Relaxed structures from a DFT study of these cases:
- MoO2Cl2 adsorbed on a full inhibitor layer of 3-hexyne (bound by hexyne → C6H9* + ½ H2; 2.8 per nm²) on bare TiN(100)
- MoO2Cl2 adsorbed on a full inhibitor layer of 3-hexyne (bound by hexyne → C6H9* + ½ H2; 2.8 per nm²), less one molecule per cell, on bare TiN(100)
- the reaction MoO2Cl2 → MoO2Cl* + Cl* at a full inhibitor layer of 3-hexyne (bound by hexyne → C6H9* + ½ H2; 2.8 per nm²), less one molecule per cell, on bare TiN(100)

They can include metastable forms and reference structures, such as a clean host or a free molecule. Learned potentials proposed many of the starting structures, and made any amorphous part.

A slab (C30Cl2H45MoN80O2Ti80), relaxed in r2SCAN+rVV10 with the first 80 atoms held:
240
Lattice="13.3585 0 0 0 13.3585 0 0 0 25" pbc="T T F"
N 0 0 6
N 6.679 0 6
Ti 4.676 0.668 6
Ti 11.355 0.668 6
N 2.672 1.336 6
N 9.351 1.336 6
Ti 0.668 2.004 6
Ti 7.347 2.004 6
N 5.343 2.672 6
N 12.023 2.672 6
Ti 3.34 3.34 6
Ti 10.019 3.34 6
N 1.336 4.008 6
N 8.015 4.008 6
Ti 6.011 4.676 6
Ti 12.691 4.676 6
N 4.008 5.343 6
N 10.687 5.343 6
Ti 2.004 6.011 6
Ti 8.683 6.011 6
N 0 6.679 6
N 6.679 6.679 6
Ti 4.676 7.347 6
Ti 11.355 7.347 6
N 2.672 8.015 6
N 9.351 8.015 6
Ti 0.668 8.683 6
Ti 7.347 8.683 6
N 5.343 9.351 6
N 12.023 9.351 6
Ti 3.34 10.019 6
Ti 10.019 10.019 6
N 1.336 10.687 6
N 8.015 10.687 6
Ti 6.011 11.355 6
Ti 12.691 11.355 6
N 4.008 12.023 6
N 10.687 12.023 6
Ti 2.004 12.691 6
Ti 8.683 12.691 6
Ti 0 0 8.112
Ti 6.679 0 8.112
N 4.676 0.668 8.112
N 11.355 0.668 8.112
Ti 2.672 1.336 8.112
Ti 9.351 1.336 8.112
N 0.668 2.004 8.112
N 7.347 2.004 8.112
Ti 5.343 2.672 8.112
Ti 12.023 2.672 8.112
N 3.34 3.34 8.112
N 10.019 3.34 8.112
Ti 1.336 4.008 8.112
Ti 8.015 4.008 8.112
N 6.011 4.676 8.112
N 12.691 4.676 8.112
Ti 4.008 5.343 8.112
Ti 10.687 5.343 8.112
N 2.004 6.011 8.112
N 8.683 6.011 8.112
Ti 0 6.679 8.112
Ti 6.679 6.679 8.112
N 4.676 7.347 8.112
N 11.355 7.347 8.112
Ti 2.672 8.015 8.112
Ti 9.351 8.015 8.112
N 0.668 8.683 8.112
N 7.347 8.683 8.112
Ti 5.343 9.351 8.112
Ti 12.023 9.351 8.112
N 3.34 10.019 8.112
N 10.019 10.019 8.112
Ti 1.336 10.687 8.112
Ti 8.015 10.687 8.112
N 6.011 11.355 8.112
N 12.691 11.355 8.112
Ti 4.008 12.023 8.112
Ti 10.687 12.023 8.112
N 2.004 12.691 8.112
N 8.683 12.691 8.112
Ti 4.71 0.652 10.226
N 2.674 1.336 10.234
Ti 0.633 1.993 10.233
Ti 7.364 1.978 10.221
N 5.35 2.674 10.234
Ti 10.054 3.33 10.246
Ti 3.343 3.357 10.213
N 1.334 4.012 10.238
N 8.019 4.005 10.237
Ti 5.991 4.706 10.217
Ti 12.665 4.663 10.209
N 4.003 5.349 10.245
N 10.68 5.348 10.247
Ti 2.036 6.034 10.235
Ti 8.685 6.013 10.24
N 0.005 6.678 10.226
Ti 4.676 7.35 10.25
Ti 11.352 7.352 10.217
N 9.339 8.018 10.245
Ti 0.662 8.711 10.209
Ti 7.309 8.679 10.242
N 12.015 9.354 10.243
Ti 3.361 9.989 10.239
Ti 10.02 10.028 10.238
N 1.344 10.69 10.228
Ti 6.034 11.357 10.243
N 4.012 12.017 10.244
Ti 1.987 12.678 10.218
Ti 11.353 0.674 10.273
N 9.359 1.334 10.268
N 12.028 2.665 10.274
N 6.677 6.679 10.256
N 2.667 8.019 10.259
N 5.341 9.354 10.259
N 8.019 10.679 10.26
Ti 12.682 11.35 10.256
N 10.685 12.028 10.275
Ti 8.678 12.69 10.265
N 6.688 13.353 10.25
N 13.35 13.351 10.26
Ti 2.678 1.336 12.211
Ti 5.342 2.666 12.219
Ti 1.338 4.003 12.229
Ti 8.012 4.024 12.216
Ti 0.003 6.672 12.22
Ti 9.34 8.001 12.244
N 0.641 8.674 12.208
Ti 4.027 12.037 12.244
Ti 0.012 0.03 12.343
N 0.7 2.006 12.346
N 7.338 2.041 12.287
N 3.335 3.324 12.34
N 10.007 3.342 12.344
N 6.022 4.646 12.292
N 12.71 4.713 12.258
N 11.348 7.337 12.322
N 7.342 8.649 12.31
N 3.351 10.021 12.337
N 10.009 9.996 12.299
Ti 1.376 10.697 12.289
N 6.007 11.379 12.328
N 2.027 12.703 12.292
N 4.671 0.677 12.378
N 11.359 0.687 12.378
Ti 9.347 1.353 12.368
Ti 3.993 5.332 12.376
Ti 10.688 5.315 12.364
N 1.994 6.006 12.355
N 8.672 6.004 12.375
Ti 6.649 6.656 12.394
N 4.649 7.367 12.354
Ti 2.636 8.022 12.418
Ti 7.973 10.671 12.362
N 12.716 11.342 12.371
Ti 10.671 12.009 12.381
N 8.687 12.676 12.357
Ti 6.697 0.001 12.462
Ti 12.076 2.718 12.466
Ti 5.311 9.345 12.475
Ti 12.015 9.305 12.505
O 12.152 9.32 14.297
H 13.33 7.287 14.473
C 6.861 0.233 14.638
C 4.061 5.145 14.647
C 1.923 8.223 14.636
H 8.847 2.784 14.749
C 12.567 3.267 14.707
C 10.738 5.147 14.747
C 6.375 6.359 14.75
H 8.613 8.197 14.662
C 5.522 9.519 14.712
C 1.52 9.569 14.739
C 1.821 10.859 14.717
H 2.773 12.767 14.689
C 7.914 0.945 14.826
C 11.651 4.144 14.761
H 9.713 4.789 14.795
C 5.12 5.807 14.784
H 9.99 9.348 14.797
C 6.712 9.991 14.774
C 8.022 10.269 14.787
Cl 10.773 11.848 14.84
Cl 0.179 13.223 14.83
C 8.998 1.72 14.946
H 2.17 4.183 14.924
H 7.512 4.517 14.909
H 1.309 6.158 14.859
H 11.042 7.327 14.926
H 3.873 11.379 14.863
H 3.969 2.441 14.968
C 0.92 7.161 15.019
H 6.44 7.42 14.992
H 2.932 8.018 14.996
H 8.345 11.287 15.002
C 8.972 9.135 15.113
Mo 13.137 10.793 15.074
C 2.897 11.79 15.165
H 11.076 1.18 15.315
H 8.412 6.001 15.297
H 4.875 0.41 15.377
C 7.452 5.505 15.386
C 3.104 4.363 15.47
C 11.009 6.424 15.534
H 0.953 2.383 15.567
C 5.83 13.344 15.704
H 5.662 12.264 15.758
C 10.162 1.405 15.858
C 13.317 2.709 15.884
C 3.718 3.019 15.863
H 4.614 8.053 15.948
C 4.787 9.134 15.978
H 3.795 9.579 15.989
H 11.954 6.356 16.069
H 0.611 7.239 16.069
H 12.825 1.807 16.249
H 9.005 8.942 16.192
H 10.228 6.556 16.288
H 4.638 3.168 16.429
H 2.829 4.923 16.369
H 7.266 5.318 16.45
H 9.936 0.551 16.493
H 10.353 2.275 16.491
H 3.028 2.427 16.469
H 0.491 4.658 16.697
O 13.093 10.637 16.739
C 2.854 11.99 16.683
H 6.411 1.597 17.035
C 0.057 3.714 17.03
H 1.922 12.48 16.968
H 3.686 12.608 17.017
C 6.218 0.523 17.077
H 2.898 11.037 17.212
H 6.494 8.973 17.31
C 5.526 9.479 17.266
H 5.713 10.553 17.339
H 7.133 0.039 17.428
H 12.423 3.931 17.43
H 5.436 0.347 17.818
H 0.671 3.318 17.843
H 4.944 9.177 18.139

A slab (C30Cl2H45MoN80O2Ti80), relaxed in r2SCAN+rVV10 with the first 80 atoms held:
240
Lattice="13.3585 0 0 0 13.3585 0 0 0 25" pbc="T T F"
N 0 0 6
N 6.679 0 6
Ti 4.676 0.668 6
Ti 11.355 0.668 6
N 2.672 1.336 6
N 9.351 1.336 6
Ti 0.668 2.004 6
Ti 7.347 2.004 6
N 5.343 2.672 6
N 12.023 2.672 6
Ti 3.34 3.34 6
Ti 10.019 3.34 6
N 1.336 4.008 6
N 8.015 4.008 6
Ti 6.011 4.676 6
Ti 12.691 4.676 6
N 4.008 5.343 6
N 10.687 5.343 6
Ti 2.004 6.011 6
Ti 8.683 6.011 6
N 0 6.679 6
N 6.679 6.679 6
Ti 4.676 7.347 6
Ti 11.355 7.347 6
N 2.672 8.015 6
N 9.351 8.015 6
Ti 0.668 8.683 6
Ti 7.347 8.683 6
N 5.343 9.351 6
N 12.023 9.351 6
Ti 3.34 10.019 6
Ti 10.019 10.019 6
N 1.336 10.687 6
N 8.015 10.687 6
Ti 6.011 11.355 6
Ti 12.691 11.355 6
N 4.008 12.023 6
N 10.687 12.023 6
Ti 2.004 12.691 6
Ti 8.683 12.691 6
Ti 0 0 8.112
Ti 6.679 0 8.112
N 4.676 0.668 8.112
N 11.355 0.668 8.112
Ti 2.672 1.336 8.112
Ti 9.351 1.336 8.112
N 0.668 2.004 8.112
N 7.347 2.004 8.112
Ti 5.343 2.672 8.112
Ti 12.023 2.672 8.112
N 3.34 3.34 8.112
N 10.019 3.34 8.112
Ti 1.336 4.008 8.112
Ti 8.015 4.008 8.112
N 6.011 4.676 8.112
N 12.691 4.676 8.112
Ti 4.008 5.343 8.112
Ti 10.687 5.343 8.112
N 2.004 6.011 8.112
N 8.683 6.011 8.112
Ti 0 6.679 8.112
Ti 6.679 6.679 8.112
N 4.676 7.347 8.112
N 11.355 7.347 8.112
Ti 2.672 8.015 8.112
Ti 9.351 8.015 8.112
N 0.668 8.683 8.112
N 7.347 8.683 8.112
Ti 5.343 9.351 8.112
Ti 12.023 9.351 8.112
N 3.34 10.019 8.112
N 10.019 10.019 8.112
Ti 1.336 10.687 8.112
Ti 8.015 10.687 8.112
N 6.011 11.355 8.112
N 12.691 11.355 8.112
Ti 4.008 12.023 8.112
Ti 10.687 12.023 8.112
N 2.004 12.691 8.112
N 8.683 12.691 8.112
Ti 4.71 0.652 10.225
N 2.674 1.336 10.234
Ti 0.633 1.994 10.233
Ti 7.364 1.978 10.221
N 5.35 2.674 10.234
Ti 10.054 3.33 10.246
Ti 3.343 3.357 10.213
N 1.334 4.012 10.238
N 8.019 4.005 10.237
Ti 5.991 4.706 10.217
Ti 12.665 4.663 10.209
N 4.003 5.349 10.245
N 10.68 5.348 10.247
Ti 2.036 6.034 10.234
Ti 8.684 6.014 10.239
N 0.005 6.678 10.226
Ti 4.676 7.35 10.249
Ti 11.352 7.351 10.217
N 9.339 8.019 10.245
Ti 0.662 8.71 10.209
Ti 7.308 8.679 10.242
N 12.015 9.354 10.242
Ti 3.361 9.989 10.239
Ti 10.02 10.029 10.238
N 1.344 10.69 10.229
Ti 6.034 11.357 10.243
N 4.011 12.016 10.244
Ti 1.987 12.677 10.218
N 6.688 13.353 10.25
Ti 11.353 0.675 10.272
N 9.359 1.334 10.268
N 12.028 2.665 10.274
N 6.677 6.679 10.256
N 2.667 8.019 10.259
N 5.341 9.354 10.259
N 8.019 10.678 10.26
Ti 12.682 11.35 10.255
N 10.685 12.028 10.275
Ti 8.678 12.69 10.265
N 13.35 13.351 10.26
Ti 2.678 1.336 12.211
Ti 5.342 2.666 12.219
Ti 1.338 4.003 12.23
Ti 8.012 4.024 12.217
Ti 0.003 6.672 12.22
Ti 9.34 8.001 12.244
N 0.64 8.674 12.208
Ti 4.027 12.037 12.244
Ti 0.012 0.03 12.344
N 0.7 2.006 12.346
N 7.338 2.041 12.286
N 3.335 3.324 12.341
N 10.007 3.342 12.344
N 6.022 4.646 12.291
N 12.71 4.713 12.258
N 11.348 7.337 12.322
N 7.341 8.649 12.31
N 3.351 10.021 12.337
N 10.008 9.996 12.299
Ti 1.376 10.697 12.291
N 6.006 11.379 12.329
N 2.027 12.703 12.292
N 4.671 0.677 12.377
N 11.359 0.687 12.378
Ti 9.348 1.353 12.368
Ti 3.992 5.332 12.376
Ti 10.687 5.315 12.364
N 1.994 6.005 12.354
N 8.672 6.004 12.375
Ti 6.648 6.657 12.394
N 4.648 7.367 12.354
Ti 2.636 8.022 12.419
Ti 7.973 10.671 12.362
N 12.716 11.342 12.37
Ti 10.67 12.009 12.381
N 8.687 12.676 12.357
Ti 6.696 0.001 12.461
Ti 12.076 2.718 12.466
Ti 5.311 9.345 12.475
Ti 12.015 9.305 12.506
O 12.151 9.32 14.297
H 13.326 7.287 14.47
C 6.861 0.237 14.638
C 4.059 5.148 14.645
C 1.921 8.221 14.634
C 12.572 3.268 14.707
C 10.74 5.145 14.747
C 6.376 6.357 14.747
H 8.615 8.197 14.66
C 5.522 9.519 14.712
C 1.517 9.568 14.738
C 1.821 10.858 14.715
H 2.774 12.766 14.689
C 7.915 0.947 14.828
H 8.846 2.786 14.758
C 11.654 4.143 14.76
H 9.716 4.784 14.792
C 5.119 5.808 14.784
H 9.991 9.348 14.797
C 6.712 9.991 14.775
C 8.022 10.269 14.787
Cl 10.771 11.848 14.838
Cl 0.179 13.224 14.829
C 8.999 1.722 14.948
H 2.17 4.183 14.923
H 7.507 4.509 14.891
H 1.305 6.158 14.855
H 11.06 7.323 14.927
H 3.873 11.378 14.863
H 3.984 2.452 14.983
C 0.917 7.16 15.016
H 6.445 7.415 14.998
H 2.928 8.017 14.999
H 8.344 11.286 15.002
C 8.972 9.135 15.113
Mo 13.138 10.794 15.076
C 2.897 11.789 15.164
H 11.079 1.181 15.31
H 8.413 5.987 15.286
H 4.874 0.407 15.37
C 7.451 5.494 15.375
C 3.102 4.369 15.471
C 11.007 6.422 15.536
H 0.957 2.384 15.566
C 5.83 13.346 15.702
H 5.665 12.265 15.76
C 10.166 1.404 15.857
C 13.322 2.709 15.883
C 3.719 3.03 15.874
H 4.614 8.05 15.945
C 4.786 9.131 15.977
H 3.793 9.576 15.986
H 11.941 6.346 16.089
H 0.608 7.237 16.066
H 12.829 1.807 16.246
H 9.005 8.941 16.191
H 10.213 6.562 16.274
H 2.822 4.934 16.366
H 7.268 5.301 16.438
H 9.942 0.548 16.49
H 10.359 2.273 16.491
H 3.025 2.435 16.472
H 4.631 3.186 16.451
H 0.493 4.658 16.699
O 13.095 10.639 16.741
C 2.854 11.987 16.683
H 6.396 1.608 17.027
C 0.06 3.713 17.03
H 1.92 12.473 16.968
H 3.683 12.609 17.017
C 6.212 0.533 17.073
H 2.902 11.034 17.212
H 6.491 8.972 17.31
C 5.522 9.476 17.266
H 5.706 10.55 17.342
H 7.13 0.058 17.428
H 12.425 3.929 17.429
H 5.429 0.354 17.814
H 0.673 3.317 17.843
H 4.94 9.169 18.137

A slab (C30Cl2H45MoN80O2Ti80), relaxed in r2SCAN+rVV10 with the first 80 atoms held:
240
Lattice="13.3585 0 0 0 13.3585 0 0 0 25" pbc="T T F"
N 0 0 6
N 6.679 0 6
Ti 4.676 0.668 6
Ti 11.355 0.668 6
N 2.672 1.336 6
N 9.351 1.336 6
Ti 0.668 2.004 6
Ti 7.347 2.004 6
N 5.343 2.672 6
N 12.023 2.672 6
Ti 3.34 3.34 6
Ti 10.019 3.34 6
N 1.336 4.008 6
N 8.015 4.008 6
Ti 6.011 4.676 6
Ti 12.691 4.676 6
N 4.008 5.343 6
N 10.687 5.343 6
Ti 2.004 6.011 6
Ti 8.683 6.011 6
N 0 6.679 6
N 6.679 6.679 6
Ti 4.676 7.347 6
Ti 11.355 7.347 6
N 2.672 8.015 6
N 9.351 8.015 6
Ti 0.668 8.683 6
Ti 7.347 8.683 6
N 5.343 9.351 6
N 12.023 9.351 6
Ti 3.34 10.019 6
Ti 10.019 10.019 6
N 1.336 10.687 6
N 8.015 10.687 6
Ti 6.011 11.355 6
Ti 12.691 11.355 6
N 4.008 12.023 6
N 10.687 12.023 6
Ti 2.004 12.691 6
Ti 8.683 12.691 6
Ti 0 0 8.112
Ti 6.679 0 8.112
N 4.676 0.668 8.112
N 11.355 0.668 8.112
Ti 2.672 1.336 8.112
Ti 9.351 1.336 8.112
N 0.668 2.004 8.112
N 7.347 2.004 8.112
Ti 5.343 2.672 8.112
Ti 12.023 2.672 8.112
N 3.34 3.34 8.112
N 10.019 3.34 8.112
Ti 1.336 4.008 8.112
Ti 8.015 4.008 8.112
N 6.011 4.676 8.112
N 12.691 4.676 8.112
Ti 4.008 5.343 8.112
Ti 10.687 5.343 8.112
N 2.004 6.011 8.112
N 8.683 6.011 8.112
Ti 0 6.679 8.112
Ti 6.679 6.679 8.112
N 4.676 7.347 8.112
N 11.355 7.347 8.112
Ti 2.672 8.015 8.112
Ti 9.351 8.015 8.112
N 0.668 8.683 8.112
N 7.347 8.683 8.112
Ti 5.343 9.351 8.112
Ti 12.023 9.351 8.112
N 3.34 10.019 8.112
N 10.019 10.019 8.112
Ti 1.336 10.687 8.112
Ti 8.015 10.687 8.112
N 6.011 11.355 8.112
N 12.691 11.355 8.112
Ti 4.008 12.023 8.112
Ti 10.687 12.023 8.112
N 2.004 12.691 8.112
N 8.683 12.691 8.112
Ti 4.71 0.652 10.225
N 2.675 1.336 10.234
Ti 0.633 1.994 10.232
Ti 7.364 1.978 10.221
N 5.35 2.674 10.234
Ti 10.054 3.33 10.246
Ti 3.343 3.358 10.214
N 1.334 4.012 10.238
N 8.019 4.005 10.236
Ti 5.991 4.707 10.217
Ti 12.665 4.663 10.209
N 4.003 5.349 10.245
N 10.68 5.347 10.246
Ti 2.036 6.034 10.235
Ti 8.684 6.014 10.239
N 0.005 6.677 10.225
Ti 4.676 7.35 10.25
Ti 11.352 7.351 10.217
N 9.339 8.019 10.245
Ti 0.662 8.71 10.208
Ti 7.309 8.679 10.242
N 12.015 9.354 10.242
Ti 3.362 9.989 10.239
Ti 10.02 10.029 10.238
N 1.344 10.69 10.228
Ti 6.034 11.358 10.243
N 4.012 12.017 10.243
Ti 1.986 12.678 10.217
Ti 11.353 0.675 10.273
N 9.359 1.334 10.268
N 12.028 2.665 10.275
N 6.676 6.679 10.255
N 2.667 8.018 10.259
N 5.341 9.354 10.259
N 8.019 10.679 10.26
Ti 12.682 11.35 10.256
N 10.685 12.028 10.274
Ti 8.679 12.691 10.265
N 6.688 13.353 10.25
N 13.35 13.351 10.26
Ti 2.678 1.336 12.212
Ti 5.342 2.665 12.219
Ti 1.338 4.003 12.23
Ti 8.012 4.024 12.216
Ti 0.003 6.672 12.22
Ti 9.34 8.001 12.244
N 0.641 8.674 12.208
Ti 4.026 12.037 12.243
Ti 0.013 0.03 12.342
N 0.7 2.006 12.345
N 7.339 2.041 12.286
N 3.335 3.324 12.343
N 10.006 3.342 12.343
N 6.022 4.646 12.292
N 12.71 4.713 12.257
N 11.348 7.337 12.322
N 7.342 8.649 12.31
N 3.351 10.021 12.337
N 10.009 9.997 12.299
Ti 1.377 10.696 12.288
N 6.007 11.378 12.328
N 2.027 12.702 12.292
N 4.671 0.676 12.377
N 11.359 0.688 12.378
Ti 9.347 1.354 12.368
Ti 3.993 5.333 12.376
Ti 10.686 5.315 12.363
N 1.994 6.006 12.353
N 8.672 6.004 12.375
Ti 6.649 6.656 12.393
N 4.648 7.368 12.354
Ti 2.636 8.022 12.418
Ti 7.973 10.671 12.361
N 12.716 11.342 12.371
Ti 10.671 12.01 12.38
N 8.687 12.676 12.358
Ti 6.696 0 12.46
Ti 12.076 2.719 12.467
Ti 5.311 9.345 12.471
Ti 12.015 9.305 12.503
O 12.152 9.32 14.297
H 13.319 7.294 14.467
C 6.86 0.237 14.637
C 4.054 5.151 14.647
C 1.917 8.221 14.633
C 12.578 3.271 14.707
C 10.739 5.141 14.746
C 6.373 6.358 14.745
H 8.616 8.196 14.67
C 5.524 9.52 14.71
C 1.517 9.568 14.739
C 1.823 10.857 14.721
H 2.775 12.764 14.691
C 7.914 0.948 14.827
H 8.842 2.788 14.754
C 11.657 4.142 14.758
H 9.717 4.776 14.8
C 5.114 5.811 14.78
H 1.293 6.158 14.849
H 9.993 9.349 14.793
C 6.715 9.99 14.776
C 8.024 10.269 14.791
Cl 10.774 11.849 14.84
Cl 0.179 13.226 14.828
C 8.997 1.724 14.946
H 2.166 4.18 14.915
H 7.496 4.505 14.897
H 11.072 7.318 14.921
H 3.875 11.377 14.868
H 3.995 2.462 15.029
C 0.909 7.162 15.012
H 6.442 7.415 14.999
H 2.922 8.013 15.001
H 8.347 11.288 14.997
C 8.976 9.136 15.116
Mo 13.137 10.796 15.072
C 2.899 11.787 15.168
H 11.078 1.184 15.302
H 8.408 5.982 15.286
H 4.867 0.405 15.358
C 7.445 5.493 15.377
C 3.089 4.38 15.472
C 11.007 6.42 15.533
H 0.957 2.382 15.576
C 5.824 13.354 15.699
H 5.665 12.273 15.769
C 10.167 1.407 15.85
C 13.32 2.708 15.887
C 3.709 3.053 15.905
H 4.612 8.048 15.936
C 4.787 9.128 15.973
H 3.795 9.575 15.983
H 11.934 6.34 16.096
H 0.6 7.238 16.062
H 12.824 1.805 16.246
H 9.016 8.948 16.195
H 10.207 6.569 16.262
H 2.794 4.958 16.354
H 7.261 5.306 16.441
H 9.945 0.553 16.486
H 10.361 2.277 16.483
H 3.01 2.462 16.502
H 4.61 3.225 16.495
H 0.484 4.656 16.708
O 13.095 10.644 16.737
C 2.854 11.987 16.687
H 6.379 1.634 17.006
C 0.051 3.71 17.036
H 1.918 12.47 16.97
H 3.68 12.612 17.022
C 6.196 0.559 17.066
H 2.904 11.034 17.215
H 6.492 8.961 17.305
C 5.523 9.465 17.264
H 5.708 10.539 17.346
H 7.112 0.091 17.433
H 12.414 3.924 17.431
H 5.409 0.389 17.804
H 0.661 3.314 17.851
H 4.94 9.154 18.134

A slab (C24Cl2H36MoN80O2Ti80), relaxed in r2SCAN+rVV10 with the first 80 atoms held:
225
Lattice="13.3585 0 0 0 13.3585 0 0 0 25" pbc="T T F"
N 0 0 6
N 6.679 0 6
Ti 4.676 0.668 6
Ti 11.355 0.668 6
N 2.672 1.336 6
N 9.351 1.336 6
Ti 0.668 2.004 6
Ti 7.347 2.004 6
N 5.343 2.672 6
N 12.023 2.672 6
Ti 3.34 3.34 6
Ti 10.019 3.34 6
N 1.336 4.008 6
N 8.015 4.008 6
Ti 6.011 4.676 6
Ti 12.691 4.676 6
N 4.008 5.343 6
N 10.687 5.343 6
Ti 2.004 6.011 6
Ti 8.683 6.011 6
N 0 6.679 6
N 6.679 6.679 6
Ti 4.676 7.347 6
Ti 11.355 7.347 6
N 2.672 8.015 6
N 9.351 8.015 6
Ti 0.668 8.683 6
Ti 7.347 8.683 6
N 5.343 9.351 6
N 12.023 9.351 6
Ti 3.34 10.019 6
Ti 10.019 10.019 6
N 1.336 10.687 6
N 8.015 10.687 6
Ti 6.011 11.355 6
Ti 12.691 11.355 6
N 4.008 12.023 6
N 10.687 12.023 6
Ti 2.004 12.691 6
Ti 8.683 12.691 6
Ti 0 0 8.112
Ti 6.679 0 8.112
N 4.676 0.668 8.112
N 11.355 0.668 8.112
Ti 2.672 1.336 8.112
Ti 9.351 1.336 8.112
N 0.668 2.004 8.112
N 7.347 2.004 8.112
Ti 5.343 2.672 8.112
Ti 12.023 2.672 8.112
N 3.34 3.34 8.112
N 10.019 3.34 8.112
Ti 1.336 4.008 8.112
Ti 8.015 4.008 8.112
N 6.011 4.676 8.112
N 12.691 4.676 8.112
Ti 4.008 5.343 8.112
Ti 10.687 5.343 8.112
N 2.004 6.011 8.112
N 8.683 6.011 8.112
Ti 0 6.679 8.112
Ti 6.679 6.679 8.112
N 4.676 7.347 8.112
N 11.355 7.347 8.112
Ti 2.672 8.015 8.112
Ti 9.351 8.015 8.112
N 0.668 8.683 8.112
N 7.347 8.683 8.112
Ti 5.343 9.351 8.112
Ti 12.023 9.351 8.112
N 3.34 10.019 8.112
N 10.019 10.019 8.112
Ti 1.336 10.687 8.112
Ti 8.015 10.687 8.112
N 6.011 11.355 8.112
N 12.691 11.355 8.112
Ti 4.008 12.023 8.112
Ti 10.687 12.023 8.112
N 2.004 12.691 8.112
N 8.683 12.691 8.112
Ti 4.706 0.661 10.215
Ti 11.335 0.688 10.241
N 2.673 1.338 10.23
Ti 0.641 2.011 10.218
Ti 7.368 1.985 10.222
N 5.352 2.675 10.232
Ti 10.045 3.333 10.237
Ti 3.349 3.362 10.216
N 1.334 4.018 10.24
N 8.019 4.008 10.238
Ti 6.001 4.704 10.215
Ti 12.668 4.693 10.224
N 4.001 5.351 10.244
Ti 2.009 6.042 10.22
Ti 8.694 6.015 10.246
N 0 6.679 10.248
Ti 11.375 7.34 10.235
Ti 4.683 7.352 10.241
Ti 7.314 8.673 10.24
Ti 3.344 9.995 10.222
Ti 10.003 10.013 10.239
Ti 6.032 11.347 10.237
Ti 12.702 11.33 10.224
N 4.012 12.017 10.24
N 10.683 12.024 10.246
Ti 1.998 12.678 10.203
Ti 8.657 12.697 10.232
N 6.678 13.356 10.242
N 13.348 13.357 10.236
N 9.353 1.333 10.252
N 12.026 2.676 10.256
N 10.68 5.343 10.262
N 6.68 6.678 10.26
N 2.681 8.017 10.252
N 9.348 8.012 10.253
Ti 0.668 8.687 10.341
N 12.014 9.35 10.269
N 5.34 9.356 10.255
N 1.342 10.684 10.266
N 8.016 10.678 10.252
Ti 0.003 0.009 12.22
Ti 2.675 1.346 12.204
Ti 5.343 2.663 12.22
Ti 1.341 3.999 12.221
Ti 8.016 4.015 12.222
Ti 4.019 12.042 12.225
Ti 10.679 12.042 12.236
N 4.661 0.675 12.347
N 0.693 1.997 12.332
N 7.341 2.032 12.306
N 9.996 3.317 12.322
N 6.019 4.643 12.296
N 12.71 4.687 12.293
N 2.014 5.986 12.289
N 11.331 7.336 12.348
N 4.693 7.367 12.32
Ti 9.33 7.993 12.254
N 0.64 8.697 12.311
N 7.346 8.655 12.327
N 3.356 10.045 12.309
N 10.006 10.023 12.326
Ti 7.993 10.678 12.35
N 6.005 11.387 12.306
N 12.683 11.381 12.335
N 2.012 12.728 12.313
N 8.686 12.67 12.325
Ti 6.678 0.015 12.394
N 11.36 0.666 12.374
Ti 9.328 1.323 12.375
Ti 12.035 2.664 12.38
N 3.337 3.324 12.354
Ti 4.011 5.312 12.374
Ti 10.694 5.309 12.429
N 8.679 5.998 12.385
Ti 6.643 6.658 12.409
Ti 11.977 9.392 12.403
Ti 1.357 10.723 12.421
Ti 13.336 6.644 12.521
Ti 2.709 8.025 12.476
Ti 5.344 9.376 12.473
Mo 0.878 8.553 14.309
O 0.123 6.816 14.377
O 2.625 8.006 14.409
H 9.645 8.835 14.504
C 6.666 0.229 14.643
C 3.951 5.268 14.639
C 12.466 2.798 14.685
H 9.699 4.421 14.741
C 10.732 4.778 14.727
C 6.339 6.344 14.739
C 5.508 9.678 14.688
C 7.847 0.652 14.822
C 9.157 1.034 14.792
H 4.391 1.786 14.83
C 11.615 3.705 14.791
C 5.068 5.817 14.785
C 6.709 10.117 14.78
C 8.039 10.293 14.819
H 10.132 12.443 14.791
H 7.429 4.482 14.935
H 1.866 5.338 14.929
Cl 12 9.488 14.893
Cl 1.532 10.917 14.869
H 13.194 0.821 14.999
H 9.36 2.084 15.012
H 6.38 7.41 14.98
H 8.435 11.29 14.995
H 4.784 12.652 15.036
H 11.209 0.451 15.089
H 1.029 2.074 15.13
H 2.599 3.761 15.205
H 8.411 5.938 15.186
C 8.863 9.093 15.229
C 10.215 0.062 15.286
C 13.346 1.839 15.386
C 2.738 4.839 15.37
C 7.434 5.496 15.361
H 10.517 6.849 15.371
H 8.224 8.227 15.395
C 5.463 0.015 15.505
C 10.961 5.915 15.72
C 4.719 1.325 15.769
H 4.288 8.371 15.818
H 3.752 10.012 15.843
H 12.022 6.104 15.854
C 4.653 9.397 15.897
H 9.413 9.287 16.154
H 5.36 2.044 16.282
H 3.831 1.15 16.383
H 7.306 5.373 16.442
H 10.13 13.22 16.359
H 5.762 12.926 16.458
H 10.518 5.675 16.693
C 13.167 1.845 16.901
C 2.787 5.139 16.865
H 2.909 6.212 17.024
H 12.147 1.565 17.169
C 5.37 9.605 17.226
H 13.357 2.843 17.299
H 3.627 4.628 17.339
H 6.243 8.951 17.304
H 5.72 10.634 17.334
H 0.497 1.142 17.375
H 1.865 4.82 17.355
H 4.706 9.382 18.064
